Relaxed surfaces of Li2PoO4 (P4122)

Miller indices refer to the conventional cell with roughly a = 6.2 Å, c = 8.6 Å. A slab's termination, or an adsorbate's site, needn't be the most stable one. Unless it was free, the lattice is the bulk crystal's, which may come from another functional.

A (100) slab (16 Li, 32 O and 8 Po atoms), relaxed in r2SCAN:
56
Lattice="6.1667 0 0 0 8.6221 0 0 0 26.6334" pbc="T T F"
O 1.524 6.3 7.201
O 4.631 6.474 7.2
Li 6.093 5.197 7.375
Li 0.062 7.575 7.377
Po 3.078 6.387 8.404
O 0.129 0.204 8.71
O 6.028 3.947 8.709
O 3.16 4.329 8.798
O 2.998 8.445 8.797
Li 4.607 0.821 9.149
Li 1.55 3.333 9.152
O 4.486 6.276 10.059
O 1.672 6.498 10.06
Po 4.783 4.242 10.194
Po 1.376 8.533 10.194
O 1.66 1.971 10.442
O 4.499 2.181 10.442
O 2.959 0.02 11.677
O 3.201 4.133 11.676
O 6.093 4.235 11.664
Li 1.549 5.346 11.729
Li 4.611 7.429 11.728
O 0.068 8.539 11.665
Po 3.081 2.076 12.035
Li 6.164 2.075 12.047
O 1.555 2.05 13.273
O 4.607 2.102 13.271
Li 5.029 4.23 13.317
Li 1.138 8.542 13.316
O 1.56 6.413 13.362
O 4.611 6.361 13.361
Li 0.003 6.386 14.586
Po 3.086 6.387 14.598
Li 4.617 1.035 14.904
Li 1.556 3.118 14.906
O 6.099 4.228 14.968
O 3.208 4.331 14.956
O 2.966 8.444 14.957
O 0.073 8.546 14.97
O 4.507 6.282 16.191
O 1.668 6.493 16.192
Po 4.791 4.222 16.439
Po 1.384 8.553 16.439
O 1.681 1.965 16.574
O 4.495 2.187 16.574
Li 1.56 5.132 17.485
Li 4.616 7.644 17.482
O 3.007 0.018 17.836
O 3.169 4.134 17.836
O 6.038 4.515 17.923
O 0.138 8.258 17.924
Po 3.089 2.076 18.229
Li 0.074 0.885 19.258
Li 6.104 3.264 19.256
O 4.643 1.989 19.432
O 1.536 2.163 19.433

A (100) slab (16 Li, 32 O and 8 Po atoms), relaxed in r2SCAN with the first 26 atoms held:
56
Lattice="6.1667 0 0 0 8.6221 0 0 0 25.4953" pbc="T T F"
Po 1.338 0 10.305
Po 4.829 4.311 10.305
O 1.638 2.06 10.454
O 4.528 2.251 10.454
O 0.072 0.008 11.804
O 2.935 0.095 11.75
O 3.232 4.216 11.75
O 6.095 4.304 11.804
Li 1.563 5.389 11.826
Li 4.604 7.544 11.826
Po 3.083 2.156 12.051
Li 0 2.156 12.179
O 1.584 2.148 13.317
O 4.583 2.163 13.317
Li 1.21 0 13.389
Li 4.957 4.311 13.389
O 1.584 6.474 13.46
O 4.583 6.459 13.46
Li 0 6.467 14.598
Po 3.083 6.467 14.726
Li 4.604 1.078 14.951
Li 1.563 3.233 14.951
O 6.095 4.319 14.973
O 3.232 4.406 15.027
O 2.935 8.527 15.027
O 0.072 8.615 14.973
Li 1.603 0.156 7.349
O 2.425 2.096 7.272
O 3.742 2.215 7.272
Li 4.564 4.155 7.349
O 4.546 6.229 7.266
O 1.621 6.704 7.266
Li 0 6.467 8.212
Po 3.083 6.467 8.53
O 0.165 0.177 8.723
O 6.002 4.134 8.723
Li 4.587 1.064 8.845
Li 1.579 3.247 8.845
O 3.165 4.411 8.91
O 3.002 8.522 8.91
O 4.554 6.367 10.139
O 1.612 6.566 10.139
O 4.564 6.429 16.338
O 1.602 6.504 16.338
Po 4.852 4.383 16.528
Po 1.315 8.551 16.528
O 1.635 2.131 16.779
O 4.532 2.18 16.779
Li 1.57 5.115 17.623
Li 4.597 7.818 17.623
Li 0 2.156 17.807
O 2.952 0.053 17.917
O 3.214 4.258 17.917
O 6.16 0.173 18.018
O 0.007 4.138 18.018
Po 3.083 2.156 18.189
